Relaxed crystal structures

SnGeO4 (Pbcn), relaxed in r2SCAN:
{"group": "Pbcn", "cell": {"a": 4.538, "b": 11.543, "c": 4.837}, "sites": [["Ge", "4c", 0, 0.0667, 0.25], ["Sn", "4c", 0, 0.329, 0.25], ["O", "8d", 0.2246, 0.1848, 0.4068], ["O", "8d", 0.2288, 0.9499, 0.4296]]}

TiSnO4 (Pbcn), relaxed in r2SCAN:
{"group": "Pbcn", "cell": {"a": 4.544, "b": 11.814, "c": 4.949}, "sites": [["Ti", "4c", 0, 0.0665, 0.25], ["Sn", "4c", 0, 0.3266, 0.25], ["O", "8d", 0.2247, 0.1871, 0.4147], ["O", "8d", 0.2369, 0.9473, 0.424]]}
